Relaxed structures from a DFT study of gaseous GaH2(OMe); name: dihydrido(methoxo)gallium

They can include metastable forms and fragments. An ion may have rearranged or come apart. Learned potentials proposed many of the starting structures.

The neutral form of GaH2(OMe) (1 C, 1 Ga, 5 H and 1 O atoms, singlet), relaxed in ωB97X-D3(BJ):
8
pbc="F F F"
Ga -1.448 0.255 -0.59
H -1.979 -0.963 0.231
H -2.212 1.207 -1.548
C 1.152 -0.13 0.412
O 0.287 0.619 -0.414
H 1.604 0.523 1.166
H 1.958 -0.564 -0.19
H 0.638 -0.949 0.934

The cation of GaH2(OMe) (1 C, 1 Ga, 5 H and 1 O atoms, charge +1, doublet), relaxed in ωB97X-D3(BJ):
8
pbc="F F F"
Ga -1.715 0.101 -0.725
H -2.126 -1.369 -0.827
H -1.999 1.604 -0.732
C 1.166 -0.072 0.531
O 0.256 0.007 -0.489
H 1.869 0.775 0.396
H 1.817 -0.943 0.315
H 0.732 -0.103 1.53

The anion of GaH2(OMe) (1 C, 1 Ga, 5 H and 1 O atoms, charge -1, doublet), relaxed in ωB97X-D3(BJ):
8
pbc="F F F"
Ga -1.099 -0.112 -1.199
H -1.735 -1.285 -0.267
H -2.146 1 -1.722
C 1.012 0.059 0.651
O 0.154 0.815 -0.132
H 1.542 0.706 1.371
H 1.786 -0.464 0.059
H 0.487 -0.718 1.238
